Relaxed crystal structures

Ta4FeP (I422), relaxed in r2SCAN:
{"group": "I422", "cell": {"a": 6.118, "c": 4.998}, "sites": [["Ta", "8j", 0.1631, 0.6631, 0.25], ["Fe", "2a", 0, 0, 0], ["P", "2b", 0, 0, 0.5]]}

LaFeZn4 (P63/mmc), relaxed in r2SCAN:
{"group": "P6_3/mmc", "cell": {"a": 5.378, "c": 8.399}, "sites": [["La", "2b", 0, 0, 0.25], ["Fe", "2c", "1/3", "2/3", 0.25], ["Zn", "2d", "1/3", "2/3", 0.75], ["Zn", "6g", 0.5, 0, 0]]}

V6FeP (I4/mmm), relaxed in r2SCAN:
{"group": "I4/mmm", "cell": {"a": 5.746, "c": 6.101}, "sites": [["Fe", "2a", 0, 0, 0], ["P", "2b", 0, 0, 0.5], ["V", "4c", 0, 0.5, 0], ["V", "8f", 0.25, 0.25, 0.25]]}

Ti4FeP (I422), relaxed in r2SCAN:
{"group": "I422", "cell": {"a": 5.936, "c": 5.035}, "sites": [["Ti", "8j", 0.1626, 0.6626, 0.25], ["Fe", "2a", 0, 0, 0], ["P", "2b", 0, 0, 0.5]]}

V4FeP (I422), relaxed in r2SCAN:
{"group": "I422", "cell": {"a": 5.668, "c": 4.694}, "sites": [["V", "8j", 0.1597, 0.6597, 0.25], ["Fe", "2a", 0, 0, 0], ["P", "2b", 0, 0, 0.5]]}

Ta4FeP (P4/nbm), relaxed in r2SCAN:
{"group": "P4/nbm", "origin": 1, "cell": {"a": 6.122, "c": 4.985}, "sites": [["Ta", "8m", 0.1625, 0.6625, 0.2495], ["Fe", "2a", 0, 0, 0], ["P", "2b", 0, 0, 0.5]]}
